Relaxed structures from a DFT study of Se on P's site in free-standing monolayer phosphorene

They can include metastable forms and reference structures, such as a clean host or a free molecule. Learned potentials proposed many of the starting structures, and made any amorphous part.

A slab (P143Se, charge +2, net moment 1 μB), relaxed in r2SCAN+rVV10:
144
Lattice="19.7268 0 0 0 27.5215 0 0 0 18" pbc="T T F"
P 6.579 4.172 7.949
P 13.15 4.172 7.948
P 1.645 7.289 7.941
P 4.93 7.283 7.938
P 8.22 7.282 7.939
P 11.509 7.282 7.938
P 14.799 7.283 7.937
P 18.084 7.289 7.94
P 6.577 8.748 7.929
P 9.864 8.747 7.93
P 13.152 8.748 7.929
P 0.001 8.758 7.926
P 3.29 8.757 7.926
P 16.439 8.757 7.926
P 1.645 11.872 7.91
P 4.933 11.872 7.91
P 8.22 11.872 7.911
P 11.509 11.872 7.911
P 14.796 11.872 7.91
P 18.084 11.872 7.909
P 0.001 13.342 7.901
P 3.29 13.342 7.901
P 6.577 13.339 7.903
P 9.864 13.337 7.903
P 13.152 13.339 7.902
P 16.439 13.342 7.901
P 1.646 16.459 7.886
P 4.934 16.462 7.889
P 8.221 16.467 7.892
P 11.508 16.467 7.892
P 14.795 16.462 7.889
P 18.083 16.459 7.886
P 0.001 17.929 7.89
P 3.29 17.93 7.888
P 6.577 17.932 7.889
P 9.864 17.933 7.89
P 13.152 17.932 7.888
P 16.439 17.93 7.888
P 1.648 21.051 7.887
P 4.935 21.059 7.895
P 8.22 21.066 7.899
P 11.509 21.066 7.899
P 14.794 21.058 7.895
P 18.081 21.051 7.887
P 0.001 22.516 7.917
P 3.288 22.525 7.913
P 6.575 22.532 7.908
P 9.864 22.531 7.908
P 13.154 22.532 7.907
P 16.44 22.525 7.912
P 1.658 25.621 7.93
P 8.22 25.647 7.927
P 11.509 25.647 7.927
P 18.072 25.62 7.928
P 4.929 25.653 7.934
P 14.799 25.653 7.932
P 0.002 27.035 7.861
P 3.282 27.123 7.933
P 6.578 27.118 7.943
P 9.864 27.115 7.935
P 13.151 27.118 7.942
P 16.448 27.122 7.931
P 1.637 2.703 7.976
P 4.94 2.697 7.954
P 8.221 2.702 7.95
P 11.508 2.702 7.95
P 14.79 2.698 7.951
P 18.092 2.704 7.974
P 0.002 4.183 7.961
P 3.293 4.162 7.959
P 9.864 4.168 7.951
P 16.436 4.163 7.958
P 3.312 0.409 10.038
P 6.59 0.398 10.045
P 9.865 0.405 10.034
P 13.139 0.398 10.043
P 16.417 0.409 10.036
P 4.955 1.876 10.049
P 8.226 1.875 10.044
P 11.504 1.875 10.043
P 14.774 1.876 10.046
P 0.001 5.023 10.044
P 3.289 5.011 10.047
P 6.576 5 10.041
P 9.864 4.999 10.042
P 13.153 4.999 10.04
P 16.44 5.011 10.046
P 1.65 6.486 10.04
P 4.936 6.474 10.036
P 8.221 6.466 10.036
P 11.508 6.466 10.035
P 14.793 6.473 10.035
P 18.079 6.486 10.039
P 0.001 9.594 10.011
P 3.288 9.592 10.013
P 6.575 9.589 10.015
P 9.865 9.589 10.016
P 13.154 9.589 10.015
P 16.441 9.592 10.012
P 1.646 11.063 10.006
P 4.933 11.059 10.006
P 8.22 11.054 10.006
P 11.509 11.054 10.006
P 14.796 11.059 10.006
P 18.083 11.063 10.005
P 0.001 14.174 9.987
P 3.289 14.174 9.989
P 6.577 14.176 9.99
P 9.865 14.177 9.99
P 13.152 14.176 9.99
P 16.44 14.174 9.988
P 1.645 15.643 9.98
P 4.932 15.643 9.983
P 8.22 15.641 9.985
P 11.509 15.641 9.985
P 14.796 15.643 9.982
P 18.084 15.643 9.979
P 0.001 18.751 9.98
P 3.29 18.752 9.98
P 6.577 18.757 9.981
P 9.865 18.763 9.981
P 13.152 18.757 9.98
P 16.439 18.751 9.979
P 1.645 20.219 9.974
P 4.932 20.222 9.983
P 8.219 20.226 9.986
P 11.51 20.226 9.986
P 14.797 20.222 9.983
P 18.083 20.218 9.974
P 0.001 23.309 10.017
P 3.298 23.324 10.014
P 6.576 23.345 10.006
P 9.865 23.344 10.005
P 13.153 23.345 10.005
P 16.431 23.325 10.012
P 1.642 24.776 10.015
P 4.929 24.81 10.02
P 8.221 24.811 10.015
P 11.509 24.811 10.015
P 14.8 24.81 10.019
P 18.087 24.777 10.014
Se 0.001 0.444 10.139
P 1.753 1.979 10.098
P 17.976 1.979 10.095

A slab (P143Se, charge +1), relaxed in r2SCAN+rVV10:
144
Lattice="19.7268 0 0 0 27.5215 0 0 0 18" pbc="T T F"
P 4.94 2.693 7.94
P 8.221 2.695 7.936
P 11.507 2.695 7.936
P 14.788 2.694 7.937
P 0.002 4.177 7.944
P 3.294 4.159 7.939
P 6.579 4.169 7.927
P 9.864 4.167 7.928
P 13.148 4.169 7.927
P 16.434 4.159 7.939
P 1.645 7.289 7.919
P 4.931 7.283 7.915
P 8.22 7.279 7.913
P 11.507 7.279 7.912
P 14.797 7.282 7.913
P 18.083 7.289 7.918
P 9.864 8.75 7.902
P 13.15 8.75 7.901
P 0.001 8.758 7.902
P 3.291 8.757 7.902
P 6.578 8.75 7.902
P 16.437 8.757 7.901
P 1.646 11.879 7.898
P 4.934 11.878 7.898
P 8.221 11.876 7.897
P 11.507 11.876 7.896
P 14.794 11.878 7.896
P 18.083 11.879 7.897
P 0.001 13.349 7.896
P 3.291 13.348 7.897
P 6.578 13.348 7.897
P 9.864 13.347 7.897
P 13.149 13.347 7.895
P 16.438 13.348 7.895
P 1.646 16.468 7.901
P 4.936 16.469 7.904
P 8.222 16.472 7.905
P 11.506 16.472 7.904
P 14.792 16.469 7.901
P 18.082 16.468 7.9
P 0.001 17.936 7.913
P 3.291 17.938 7.913
P 6.578 17.941 7.912
P 9.864 17.944 7.912
P 13.15 17.941 7.91
P 16.438 17.937 7.91
P 1.648 21.055 7.916
P 4.936 21.06 7.923
P 8.22 21.065 7.926
P 11.508 21.065 7.924
P 14.792 21.06 7.92
P 18.08 21.055 7.914
P 0.001 22.518 7.947
P 3.289 22.526 7.944
P 6.575 22.535 7.936
P 9.864 22.535 7.934
P 13.152 22.535 7.933
P 16.439 22.526 7.939
P 1.658 25.617 7.945
P 4.931 25.647 7.947
P 8.22 25.64 7.938
P 11.508 25.64 7.937
P 14.796 25.648 7.944
P 18.072 25.616 7.941
P 0.002 27.028 7.865
P 3.283 27.117 7.938
P 6.578 27.115 7.947
P 9.864 27.113 7.937
P 13.149 27.116 7.946
P 16.446 27.117 7.935
P 1.638 2.7 7.964
P 18.091 2.701 7.962
P 3.313 0.415 10.037
P 6.591 0.405 10.043
P 9.864 0.409 10.032
P 13.136 0.404 10.042
P 16.415 0.415 10.034
P 4.955 1.883 10.038
P 8.226 1.885 10.033
P 11.501 1.885 10.033
P 14.772 1.883 10.035
P 0 5.025 10.022
P 3.29 5.013 10.023
P 6.578 5 10.015
P 9.864 4.997 10.016
P 13.151 5 10.014
P 16.438 5.013 10.023
P 1.65 6.487 10.017
P 4.938 6.476 10.011
P 8.222 6.47 10.009
P 11.506 6.47 10.009
P 14.79 6.475 10.01
P 18.077 6.486 10.016
P 0 9.591 9.987
P 3.29 9.589 9.988
P 6.576 9.583 9.989
P 9.864 9.582 9.989
P 13.152 9.583 9.988
P 16.438 9.589 9.986
P 1.646 11.058 9.988
P 4.935 11.056 9.988
P 8.221 11.052 9.987
P 11.507 11.052 9.986
P 14.793 11.056 9.986
P 18.082 11.059 9.987
P 0 14.17 9.985
P 3.29 14.169 9.987
P 6.578 14.169 9.988
P 9.864 14.169 9.988
P 13.15 14.169 9.986
P 16.438 14.169 9.985
P 1.645 15.638 9.987
P 4.934 15.639 9.99
P 8.221 15.639 9.992
P 11.507 15.64 9.991
P 14.794 15.639 9.988
P 18.082 15.638 9.985
P 0 18.752 10.005
P 3.291 18.752 10.005
P 6.579 18.756 10.006
P 9.864 18.76 10.005
P 13.15 18.756 10.003
P 16.436 18.752 10.002
P 1.645 20.219 10
P 4.933 20.224 10.009
P 8.22 20.23 10.011
P 11.509 20.23 10.01
P 14.795 20.224 10.006
P 18.082 20.218 9.999
P 0 23.319 10.043
P 3.299 23.33 10.041
P 6.578 23.349 10.031
P 9.864 23.348 10.028
P 13.151 23.349 10.028
P 16.43 23.331 10.036
P 1.643 24.783 10.033
P 4.93 24.817 10.037
P 8.221 24.821 10.03
P 11.507 24.82 10.029
P 14.798 24.817 10.034
P 18.085 24.785 10.03
Se 0 0.453 10.135
P 1.755 1.985 10.088
P 17.972 1.985 10.085

A slab (P143Se, charge +1), relaxed in r2SCAN+rVV10:
144
Lattice="19.7268 0 0 0 27.5215 0 0 0 18" pbc="T T F"
P 18.033 25.434 7.329
P 16.352 26.865 7.278
P 19.498 27.073 7.286
P 18.201 2.806 7.369
P 14.662 25.469 7.422
P 14.881 2.702 7.488
P 11.433 25.619 7.549
P 13.115 27.047 7.471
P 11.563 2.682 7.582
P 9.908 4.151 7.636
P 13.211 4.158 7.591
P 16.519 4.175 7.642
P 8.261 7.273 7.646
P 11.553 7.262 7.647
P 9.911 8.736 7.643
P 6.623 8.755 7.636
P 1.655 11.871 7.647
P 4.945 11.869 7.641
P 8.236 11.869 7.637
P 11.521 11.87 7.638
P 14.805 11.874 7.643
P 18.093 11.874 7.647
P 0.011 13.342 7.638
P 3.3 13.339 7.635
P 6.589 13.338 7.632
P 9.876 13.341 7.632
P 13.16 13.344 7.634
P 16.448 13.343 7.637
P 1.636 16.463 7.619
P 4.92 16.466 7.622
P 8.198 16.47 7.622
P 11.484 16.467 7.619
P 14.777 16.462 7.614
P 18.072 16.461 7.614
P 3.276 17.936 7.619
P 6.555 17.943 7.617
P 9.839 17.939 7.617
P 13.13 17.933 7.611
P 16.424 17.928 7.607
P 19.716 17.93 7.611
P 11.44 21.033 7.588
P 14.746 21.017 7.568
P 18.067 21.043 7.566
P 1.633 21.061 7.595
P 4.878 21.11 7.623
P 8.154 21.082 7.61
P 9.813 22.53 7.593
P 13.095 22.486 7.567
P 16.395 22.481 7.556
P 19.713 22.515 7.592
P 3.231 22.578 7.618
P 6.523 22.572 7.623
P 8.146 25.677 7.62
P 9.822 27.121 7.598
P 8.259 2.683 7.674
P 3.344 4.146 7.722
P 0.094 4.243 7.721
P 6.614 4.154 7.688
P 1.676 7.289 7.677
P 4.973 7.29 7.651
P 14.846 7.267 7.658
P 18.116 7.29 7.68
P 13.196 8.731 7.652
P 0.032 8.759 7.664
P 3.321 8.756 7.656
P 16.47 8.754 7.656
P 4.821 25.772 7.689
P 6.528 27.184 7.694
P 4.979 2.675 7.761
P 1.524 25.851 7.769
P 3.189 27.288 7.787
P 1.659 2.712 7.891
P 18.462 1.074 8.802
P 16.52 0.164 9.372
P 14.962 1.772 9.516
P 18.031 24.816 9.505
P 13.257 0.335 9.566
P 13.099 23.325 9.649
P 16.395 23.344 9.625
P 11.472 24.815 9.65
P 14.739 24.792 9.557
P 9.934 0.384 9.699
P 11.619 1.83 9.658
P 13.211 4.933 9.702
P 9.918 4.964 9.729
P 11.574 6.418 9.73
P 14.844 6.41 9.74
P 4.998 6.5 9.749
P 8.287 6.455 9.74
P 0.023 9.594 9.748
P 3.315 9.588 9.742
P 6.607 9.579 9.726
P 9.894 9.571 9.73
P 13.179 9.574 9.736
P 16.458 9.589 9.741
P 8.251 11.045 9.728
P 11.533 11.043 9.728
P 1.67 11.06 9.741
P 4.963 11.052 9.733
P 14.812 11.055 9.735
P 18.101 11.06 9.74
P -0.001 14.18 9.721
P 3.289 14.176 9.72
P 6.575 14.172 9.718
P 9.861 14.177 9.718
P 13.147 14.181 9.718
P 16.437 14.182 9.72
P 1.644 15.647 9.712
P 4.932 15.644 9.713
P 8.214 15.646 9.713
P 11.501 15.65 9.712
P 18.081 15.65 9.708
P 14.79 15.651 9.708
P 3.265 18.772 9.705
P 6.539 18.785 9.702
P 9.822 18.773 9.703
P 13.119 18.767 9.696
P 16.416 18.768 9.688
P 19.704 18.772 9.693
P 1.621 20.24 9.686
P 11.471 20.237 9.687
P 14.766 20.234 9.67
P 18.058 20.238 9.665
P 4.895 20.255 9.705
P 8.182 20.252 9.698
P 3.203 23.423 9.707
P 6.512 23.396 9.713
P 9.816 23.359 9.681
P 19.658 23.35 9.675
P 8.179 24.844 9.704
P 4.864 24.875 9.745
P 6.632 0.408 9.808
P 8.298 1.873 9.77
P 0.021 5.032 9.816
P 3.353 5.044 9.785
P 6.627 5.006 9.766
P 16.507 4.954 9.754
P 1.688 6.492 9.778
P 18.097 6.489 9.78
P 1.528 24.867 9.785
P 3.281 0.503 9.912
P 5.006 1.903 9.874
P 1.868 2.215 10.067
Se 19.572 1.356 10.722

A slab (P143Se, charge +1, net moment 2 μB), relaxed in r2SCAN+rVV10:
144
Lattice="19.7268 0 0 0 27.5215 0 0 0 18" pbc="T T F"
P 0 26.937 7.574
P 1.668 25.577 7.839
P 18.06 25.576 7.837
P 6.575 8.747 7.947
P 9.864 8.746 7.947
P 13.152 8.747 7.945
P 16.442 8.748 7.949
P 1.644 11.872 7.917
P 4.932 11.873 7.918
P 8.22 11.873 7.918
P 11.508 11.873 7.916
P 14.796 11.873 7.915
P 18.084 11.872 7.916
P 0.001 13.341 7.903
P 3.288 13.341 7.905
P 6.576 13.341 7.907
P 9.864 13.34 7.906
P 13.152 13.341 7.904
P 16.44 13.341 7.903
P 1.645 16.465 7.886
P 4.933 16.466 7.891
P 8.22 16.468 7.892
P 11.507 16.468 7.891
P 14.795 16.466 7.888
P 18.083 16.465 7.885
P 0.001 17.933 7.878
P 3.289 17.934 7.883
P 6.576 17.935 7.889
P 9.863 17.936 7.889
P 13.152 17.935 7.887
P 16.439 17.934 7.881
P 1.65 21.059 7.874
P 4.931 21.062 7.894
P 8.217 21.067 7.894
P 11.509 21.067 7.893
P 14.797 21.062 7.892
P 18.078 21.059 7.873
P 0.001 22.522 7.88
P 3.29 22.532 7.893
P 6.572 22.533 7.899
P 9.863 22.532 7.9
P 13.155 22.533 7.897
P 16.438 22.531 7.891
P 4.916 25.688 7.932
P 8.217 25.659 7.926
P 11.51 25.659 7.924
P 14.812 25.687 7.929
P 3.243 27.129 7.94
P 16.484 27.128 7.937
P 4.929 2.692 8.008
P 8.218 2.704 7.994
P 11.51 2.704 7.993
P 14.799 2.693 8.004
P 3.273 4.143 8.023
P 16.455 4.143 8.02
P 0.001 4.163 8.045
P 6.569 4.166 7.998
P 9.864 4.169 7.993
P 13.159 4.166 7.995
P 1.643 7.279 7.975
P 4.93 7.28 7.966
P 8.219 7.279 7.966
P 11.508 7.279 7.964
P 14.797 7.28 7.963
P 18.085 7.279 7.973
P 0.001 8.748 7.954
P 3.286 8.747 7.951
P 6.576 27.134 7.957
P 9.864 27.126 7.95
P 13.151 27.133 7.954
P 1.623 2.675 8.084
P 18.106 2.675 8.082
P 0 9.601 10.035
P 3.288 9.599 10.032
P 6.575 9.597 10.029
P 9.864 9.596 10.029
P 13.153 9.597 10.027
P 16.439 9.599 10.03
P 1.645 11.068 10.017
P 4.932 11.065 10.016
P 8.22 11.063 10.015
P 11.508 11.063 10.013
P 14.795 11.065 10.013
P 18.083 11.068 10.016
P 0 14.181 9.989
P 3.287 14.181 9.99
P 6.575 14.181 9.992
P 9.864 14.18 9.992
P 13.152 14.181 9.99
P 16.441 14.181 9.988
P 1.643 15.649 9.981
P 4.931 15.648 9.984
P 8.22 15.647 9.985
P 11.508 15.647 9.984
P 14.796 15.648 9.982
P 18.084 15.649 9.98
P 0 18.764 9.968
P 3.285 18.763 9.973
P 6.575 18.762 9.98
P 9.864 18.766 9.979
P 13.152 18.762 9.978
P 16.442 18.763 9.971
P 1.642 20.232 9.968
P 4.931 20.229 9.981
P 8.218 20.231 9.981
P 11.51 20.231 9.98
P 14.797 20.229 9.978
P 18.085 20.232 9.966
P 0 23.331 9.979
P 3.278 23.349 9.989
P 9.864 23.344 9.995
P 16.449 23.349 9.987
P 6.567 23.351 9.993
P 13.16 23.351 9.99
P 1.624 24.812 9.958
P 4.921 24.817 10.005
P 8.218 24.811 10.007
P 11.51 24.811 10.005
P 14.806 24.817 10.002
P 18.103 24.812 9.957
P 3.275 0.395 10.066
P 6.589 0.385 10.063
P 9.864 0.398 10.055
P 13.14 0.384 10.06
P 16.453 0.395 10.064
P 4.939 1.84 10.088
P 14.789 1.841 10.084
P 8.222 1.865 10.08
P 11.507 1.865 10.078
P 0 5.032 10.118
P 3.292 5.019 10.1
P 6.575 5.008 10.081
P 9.864 5.007 10.078
P 13.154 5.008 10.079
P 16.435 5.019 10.098
P 1.652 6.492 10.083
P 4.936 6.482 10.066
P 8.22 6.474 10.065
P 11.508 6.474 10.064
P 14.792 6.482 10.063
P 18.075 6.492 10.081
P 1.756 2.001 10.226
P 17.973 2 10.224
Se 0.001 0.537 10.426

A slab (P143Se, net moment 1 μB), relaxed in r2SCAN+rVV10:
144
Lattice="19.7268 0 0 0 27.5215 0 0 0 18" pbc="T T F"
P 0.001 26.942 7.567
P 1.645 16.461 7.848
P 4.932 16.461 7.849
P 8.22 16.463 7.849
P 11.507 16.463 7.849
P 14.795 16.461 7.849
P 18.083 16.461 7.848
P 0 17.931 7.841
P 3.289 17.932 7.844
P 6.576 17.933 7.846
P 9.864 17.934 7.845
P 13.152 17.933 7.846
P 16.439 17.932 7.843
P 1.65 21.061 7.841
P 18.078 21.061 7.841
P 1.668 25.58 7.823
P 18.06 25.58 7.822
P 6.575 8.741 7.944
P 9.864 8.739 7.944
P 13.152 8.741 7.943
P 1.644 11.862 7.901
P 4.931 11.862 7.898
P 8.22 11.862 7.895
P 11.508 11.862 7.895
P 14.796 11.862 7.897
P 18.084 11.862 7.901
P 0.001 13.332 7.88
P 3.287 13.332 7.879
P 6.576 13.332 7.876
P 9.864 13.332 7.875
P 13.152 13.332 7.876
P 16.44 13.332 7.879
P 4.931 21.062 7.859
P 8.218 21.066 7.857
P 11.51 21.066 7.857
P 14.797 21.062 7.859
P 0.001 22.525 7.858
P 3.291 22.534 7.866
P 6.572 22.536 7.869
P 9.864 22.534 7.87
P 13.155 22.536 7.869
P 16.437 22.534 7.866
P 4.917 25.689 7.918
P 8.217 25.659 7.912
P 11.51 25.659 7.911
P 14.81 25.689 7.918
P 3.245 27.132 7.936
P 9.864 27.128 7.943
P 16.483 27.132 7.935
P 4.928 2.69 8.016
P 8.217 2.702 7.998
P 11.511 2.702 7.998
P 14.799 2.69 8.015
P 3.271 4.14 8.039
P 16.457 4.14 8.038
P 6.567 4.165 8.006
P 9.864 4.17 7.998
P 13.16 4.166 8.006
P 1.642 7.269 7.986
P 4.93 7.271 7.97
P 8.219 7.27 7.967
P 11.509 7.27 7.967
P 14.798 7.271 7.97
P 18.085 7.269 7.985
P 0.001 8.74 7.959
P 3.285 8.739 7.953
P 16.443 8.74 7.952
P 6.578 27.137 7.951
P 13.15 27.137 7.95
P 1.622 2.669 8.102
P 18.106 2.669 8.101
P 0.001 4.159 8.063
P 4.933 15.65 9.943
P 8.22 15.649 9.942
P 11.507 15.649 9.942
P 14.795 15.65 9.943
P 1.644 15.651 9.944
P 18.083 15.651 9.943
P 0 18.76 9.93
P 3.286 18.758 9.933
P 6.577 18.755 9.936
P 9.864 18.759 9.934
P 13.151 18.755 9.935
P 16.441 18.758 9.932
P 1.644 20.228 9.929
P 4.932 20.224 9.942
P 8.219 20.226 9.94
P 11.509 20.226 9.94
P 14.795 20.224 9.941
P 18.084 20.228 9.929
P 1.625 24.806 9.937
P 18.102 24.806 9.936
P 0 9.603 10.032
P 3.289 9.601 10.027
P 6.576 9.598 10.019
P 9.864 9.597 10.018
P 13.152 9.598 10.019
P 16.438 9.601 10.026
P 1.645 11.071 10.004
P 4.934 11.069 9.999
P 8.22 11.067 9.996
P 11.507 11.067 9.995
P 14.794 11.069 9.999
P 18.082 11.071 10.004
P 0 14.182 9.959
P 3.288 14.182 9.958
P 6.576 14.181 9.956
P 9.864 14.18 9.955
P 13.151 14.181 9.955
P 16.44 14.182 9.958
P 0 23.326 9.959
P 3.279 23.342 9.964
P 6.568 23.341 9.965
P 9.864 23.333 9.968
P 13.16 23.341 9.965
P 16.449 23.342 9.964
P 4.924 24.811 9.985
P 8.219 24.803 9.986
P 11.509 24.803 9.986
P 14.804 24.811 9.985
P 3.276 0.383 10.066
P 6.591 0.376 10.059
P 9.864 0.39 10.05
P 13.137 0.376 10.059
P 16.451 0.383 10.065
P 4.94 1.832 10.091
P 14.788 1.831 10.09
P 8.223 1.86 10.08
P 11.505 1.86 10.079
P 0 5.029 10.133
P 3.294 5.017 10.114
P 6.575 5.005 10.089
P 9.864 5.003 10.082
P 13.153 5.005 10.088
P 16.433 5.017 10.113
P 1.653 6.49 10.094
P 4.937 6.483 10.072
P 8.221 6.474 10.068
P 11.507 6.474 10.068
P 14.791 6.483 10.071
P 18.075 6.49 10.094
P 1.759 1.99 10.239
P 17.969 1.99 10.238
Se 0 0.524 10.433

A slab (P143Se, net moment 1 μB), relaxed in r2SCAN+rVV10:
144
Lattice="19.7268 0 0 0 27.5215 0 0 0 18" pbc="T T F"
P 4.963 7.302 7.834
P 8.243 7.298 7.825
P 11.531 7.284 7.835
P 0.013 8.743 7.83
P 13.18 8.745 7.818
P 16.461 8.742 7.829
P 3.301 8.754 7.816
P 6.605 8.778 7.799
P 9.892 8.76 7.808
P 1.649 11.87 7.777
P 4.938 11.873 7.772
P 8.229 11.875 7.772
P 11.516 11.875 7.772
P 14.802 11.873 7.776
P 18.089 11.87 7.779
P 0.005 13.341 7.766
P 3.292 13.342 7.764
P 6.581 13.343 7.762
P 9.872 13.346 7.762
P 13.159 13.345 7.763
P 16.446 13.342 7.766
P 1.639 16.467 7.762
P 4.924 16.467 7.763
P 8.208 16.466 7.762
P 11.494 16.463 7.759
P 14.786 16.463 7.758
P 18.077 16.465 7.759
P 3.281 17.938 7.774
P 6.566 17.938 7.773
P 9.851 17.936 7.769
P 13.138 17.932 7.768
P 16.431 17.933 7.767
P 19.721 17.936 7.772
P 11.475 21.048 7.8
P 14.76 21.024 7.789
P 18.067 21.046 7.799
P 1.636 21.064 7.814
P 4.909 21.074 7.821
P 8.186 21.068 7.812
P 6.548 22.546 7.842
P 9.837 22.527 7.827
P 13.126 22.508 7.813
P 16.403 22.496 7.819
P 19.709 22.523 7.844
P 18.018 25.541 7.85
P 4.958 2.729 7.925
P 8.241 2.721 7.887
P 11.529 2.71 7.874
P 14.813 2.686 7.905
P 3.332 4.22 7.881
P 6.601 4.192 7.89
P 9.889 4.185 7.867
P 13.181 4.173 7.879
P 1.66 7.276 7.862
P 14.821 7.271 7.851
P 18.1 7.269 7.874
P 3.269 22.546 7.86
P 8.186 25.642 7.872
P 11.478 25.627 7.854
P 14.766 25.62 7.87
P 1.638 25.661 7.945
P 4.873 25.71 7.944
P 6.558 27.134 7.909
P 9.84 27.104 7.868
P 13.127 27.092 7.875
P 16.42 27.073 7.888
P 18.141 2.651 8.024
P 16.491 4.115 7.955
P 0.029 4.15 7.994
P 19.647 27.023 7.959
P 3.234 27.19 8.008
P 1.708 2.73 8.112
P 6.575 14.169 9.85
P 9.863 14.171 9.85
P 13.15 14.174 9.85
P 1.643 15.639 9.849
P 8.217 15.638 9.849
P 11.504 15.641 9.848
P 14.793 15.642 9.847
P 18.082 15.641 9.848
P 9.885 5.029 9.948
P 4.975 6.54 9.939
P 8.253 6.51 9.929
P 11.532 6.491 9.936
P 0.013 9.607 9.902
P 3.303 9.606 9.892
P 6.595 9.611 9.882
P 9.88 9.608 9.887
P 13.167 9.604 9.893
P 16.45 9.607 9.901
P 1.657 11.074 9.876
P 4.946 11.075 9.87
P 8.238 11.08 9.87
P 11.524 11.074 9.87
P 14.807 11.076 9.875
P 18.094 11.074 9.879
P -0.001 14.172 9.852
P 3.287 14.17 9.851
P 16.438 14.174 9.851
P 4.93 15.638 9.85
P 3.276 18.738 9.873
P 6.56 18.739 9.871
P 9.843 18.739 9.866
P 13.129 18.728 9.866
P 16.423 18.733 9.864
P 19.714 18.736 9.869
P 1.63 20.205 9.888
P 4.917 20.209 9.895
P 8.201 20.21 9.888
P 11.489 20.203 9.881
P 14.772 20.196 9.874
P 18.066 20.202 9.878
P 6.551 23.338 9.946
P 9.836 23.32 9.927
P 13.116 23.302 9.915
P 16.388 23.263 9.923
P 19.696 23.29 9.948
P 18.028 24.732 9.935
P 11.484 24.782 9.935
P 14.766 24.759 9.947
P 6.615 0.436 9.991
P 9.867 0.411 9.959
P 13.118 0.383 9.968
P 16.38 0.365 9.995
P 14.759 1.842 9.981
P 4.989 1.914 10.029
P 8.253 1.898 9.975
P 11.506 1.873 9.961
P 13.169 5.013 9.961
P 16.46 5.019 10.015
P 0.022 5.051 10.037
P 3.343 5.06 9.962
P 6.605 5.051 9.965
P 1.681 6.513 9.97
P 14.812 6.483 9.956
P 18.091 6.507 9.987
P 3.276 23.321 9.97
P 1.611 24.769 9.999
P 4.908 24.811 10.004
P 8.201 24.801 9.953
P 3.311 0.514 10.108
P 18.003 1.842 10.121
Se 19.617 0.225 10.165
P 1.906 2.208 10.242

A slab (P143Se, net moment 1 μB), relaxed in HSE06:
144
Lattice="19.7035 0 0 0 27.4992 0 0 0 18" pbc="T T F"
P 0 26.867 7.57
P 1.676 25.523 7.865
P 18.027 25.523 7.866
P 4.922 2.691 8.004
P 8.207 2.701 7.989
P 11.497 2.701 7.989
P 14.782 2.69 8.004
P 3.269 4.146 8.025
P 16.434 4.146 8.025
P 6.56 4.166 7.996
P 9.852 4.169 7.988
P 13.144 4.166 7.996
P 1.641 7.284 8.003
P 4.926 7.288 7.988
P 8.209 7.286 7.986
P 11.495 7.286 7.986
P 14.778 7.288 7.988
P 18.063 7.284 8.003
P 0 8.755 8.001
P 3.282 8.755 7.995
P 6.569 8.757 7.987
P 9.852 8.754 7.988
P 13.135 8.757 7.987
P 16.422 8.755 7.995
P 1.642 11.873 8.006
P 4.926 11.874 8.003
P 8.21 11.874 8.002
P 11.494 11.874 8.002
P 14.778 11.874 8.003
P 18.062 11.873 8.006
P 0 13.342 8.011
P 3.284 13.342 8.01
P 6.568 13.343 8.009
P 9.852 13.343 8.009
P 13.136 13.343 8.009
P 16.42 13.342 8.01
P 1.643 16.449 8.012
P 4.927 16.449 8.014
P 14.776 16.449 8.014
P 18.061 16.449 8.012
P 8.211 16.45 8.015
P 11.493 16.45 8.015
P 0 17.916 8.005
P 3.285 17.917 8.008
P 6.569 17.918 8.011
P 9.852 17.92 8.011
P 13.135 17.918 8.011
P 16.419 17.917 8.008
P 1.649 21.022 7.973
P 4.928 21.024 7.993
P 8.209 21.03 7.992
P 11.495 21.03 7.992
P 14.776 21.024 7.993
P 18.055 21.022 7.973
P 0 22.484 7.965
P 3.289 22.494 7.973
P 6.565 22.498 7.977
P 9.852 22.498 7.98
P 13.139 22.498 7.977
P 16.415 22.494 7.973
P 8.207 25.622 7.959
P 11.496 25.622 7.959
P 4.91 25.652 7.965
P 14.794 25.652 7.965
P 3.236 27.091 7.958
P 6.569 27.1 7.972
P 9.852 27.091 7.965
P 13.134 27.1 7.972
P 16.468 27.091 7.958
P 1.623 2.676 8.095
P 18.082 2.676 8.095
P 0 4.164 8.053
P 9.852 0.403 10.049
P 0 23.319 10.035
P 3.277 23.339 10.042
P 6.56 23.343 10.045
P 9.852 23.337 10.049
P 13.143 23.343 10.045
P 16.427 23.339 10.042
P 1.623 24.799 9.981
P 4.917 24.811 10.036
P 8.208 24.805 10.037
P 11.495 24.805 10.037
P 14.787 24.811 10.036
P 18.08 24.799 9.981
P 3.268 0.399 10.063
P 6.582 0.389 10.057
P 13.122 0.389 10.057
P 16.436 0.398 10.063
P 4.931 1.843 10.071
P 14.773 1.843 10.071
P 8.212 1.872 10.063
P 11.492 1.872 10.063
P 0 5.021 10.112
P 3.292 5.009 10.092
P 6.567 4.995 10.069
P 9.852 4.993 10.064
P 13.137 4.995 10.07
P 16.412 5.009 10.093
P 1.652 6.48 10.088
P 4.933 6.473 10.066
P 8.211 6.462 10.063
P 11.493 6.462 10.063
P 14.771 6.473 10.066
P 18.052 6.48 10.088
P 0 9.577 10.078
P 3.285 9.575 10.074
P 6.569 9.573 10.068
P 9.852 9.571 10.068
P 13.135 9.573 10.068
P 16.419 9.575 10.074
P 1.643 11.044 10.08
P 4.928 11.043 10.076
P 8.211 11.041 10.074
P 11.493 11.041 10.074
P 14.776 11.043 10.076
P 18.06 11.044 10.08
P 0 14.16 10.09
P 3.284 14.16 10.09
P 6.568 14.159 10.089
P 9.852 14.158 10.089
P 13.136 14.159 10.089
P 16.42 14.16 10.09
P 1.642 15.63 10.09
P 4.926 15.628 10.091
P 8.21 15.628 10.092
P 11.493 15.628 10.092
P 14.777 15.628 10.091
P 18.062 15.63 10.09
P 6.569 18.748 10.085
P 13.135 18.748 10.085
P 0 18.753 10.077
P 3.283 18.751 10.08
P 9.852 18.753 10.084
P 16.421 18.751 10.08
P 1.642 20.221 10.061
P 4.927 20.218 10.075
P 8.209 20.221 10.075
P 11.495 20.221 10.075
P 14.777 20.218 10.075
P 18.062 20.221 10.061
P 1.76 2.013 10.224
P 17.943 2.013 10.224
Se 0 0.565 10.43
